Relaxed structures: Fm-3m Pt(100) on P-3m1 La2O3(0001)

5 cells of Pt(100) on 3 of La2O3(0001), with [001] along [11-20]; the film is strained by +3.6% and −0.3% in the plane and −2.5% along its normal. The learned potential PET-MAD placed the film on the substrate, for up to three pairs of terminations. DFT then relaxed up to 6 Å on each side of the interface, with the rest of the substrate held and the rest of the film rigid, and the same atoms of each slab alone.

The interface (La18O27Pt30), relaxed in r2SCAN+rVV10:
75
Lattice="3.9241 0 0 -1.9621 10.1951 0 0 0 43.2" pbc="T T F"
O -0.001 2.262 7.489
O 1.961 5.66 7.489
O -0.001 9.059 7.489
La 1.959 1.127 8.117
La -0.003 4.525 8.117
La 1.959 7.924 8.117
O 0.003 0.007 9.652
O 1.965 3.405 9.652
O 0.003 6.803 9.652
La -0.003 2.263 11.146
La 1.959 5.662 11.146
La -0.003 9.06 11.146
O 1.964 1.134 11.819
O 0.002 4.532 11.819
O 1.964 7.931 11.819
O 0 2.266 13.585
O 1.962 5.664 13.585
O 0 9.062 13.585
La 1.962 1.133 14.243
La 0 4.531 14.243
La 1.962 7.929 14.243
O 0 0 15.734
O 1.962 3.398 15.734
O 0 6.797 15.734
La 0 2.266 17.225
La 1.962 5.664 17.225
La 0 9.062 17.225
O 1.962 1.133 17.883
O 0 4.531 17.883
O 1.962 7.929 17.883
O 0 2.272 19.629
O 1.962 5.676 19.627
O 0 9.046 19.836
La 1.961 1.171 20.326
La 0 4.548 20.294
La 1.961 7.861 20.424
O 0 6.449 21.78
O 0 0.433 21.941
O 1.962 3.449 21.919
O 1.961 8.087 23.075
La -0.002 2.385 23.302
La 1.962 5.777 23.315
La -0.001 9.248 23.425
O 1.96 1.321 24.146
O 0 4.634 24.099
Pt 1.957 2.065 26.063
Pt -0.006 4.18 26.07
Pt -0.008 8.172 26.3
Pt 1.956 10.155 26.289
Pt 1.955 6.197 26.351
Pt 1.959 4.007 28.044
Pt 1.955 0.061 28.15
Pt -0.008 2.095 28.062
Pt -0.006 6.078 28.178
Pt 1.954 8.186 28.205
Pt 3.913 0.028 30.034
Pt 1.951 2.058 30.029
Pt -0.003 4.064 30.026
Pt 1.958 6.094 30.032
Pt -0.009 8.158 30.059
Pt 1.954 0.005 31.93
Pt -0.008 2.044 31.93
Pt 1.954 4.083 31.93
Pt -0.008 6.122 31.93
Pt 1.954 8.161 31.93
Pt 3.918 0.003 33.841
Pt 1.956 2.042 33.841
Pt -0.006 4.081 33.841
Pt 1.956 6.12 33.841
Pt -0.006 8.159 33.841
Pt 1.957 0.004 35.705
Pt -0.005 2.042 35.705
Pt 1.957 4.082 35.705
Pt -0.005 6.121 35.705
Pt 1.957 8.16 35.705

The strained slab of Fm-3m Pt(100) alone (Pt30), relaxed in r2SCAN+rVV10:
30
Lattice="3.9241 0 0 -1.9621 10.1951 0 0 0 23.04" pbc="T T F"
Pt 3.916 0.031 6.822
Pt 1.953 2.071 6.822
Pt -0.009 4.109 6.822
Pt 1.953 6.149 6.822
Pt -0.009 8.188 6.822
Pt 1.953 0.03 8.679
Pt -0.009 2.069 8.678
Pt 1.953 4.109 8.678
Pt -0.009 6.148 8.679
Pt 1.953 8.187 8.679
Pt 3.915 0.029 10.569
Pt 1.953 2.068 10.569
Pt -0.009 4.107 10.569
Pt 1.953 6.146 10.569
Pt -0.009 8.185 10.569
Pt 1.952 0.028 12.474
Pt -0.01 2.067 12.474
Pt 1.953 4.106 12.474
Pt -0.01 6.145 12.474
Pt 1.952 8.184 12.474
Pt 3.917 0.027 14.386
Pt 1.955 2.066 14.386
Pt -0.007 4.105 14.386
Pt 1.955 6.144 14.386
Pt -0.007 8.183 14.386
Pt 1.956 0.027 16.249
Pt -0.006 2.066 16.249
Pt 1.956 4.105 16.249
Pt -0.006 6.144 16.249
Pt 1.956 8.183 16.249
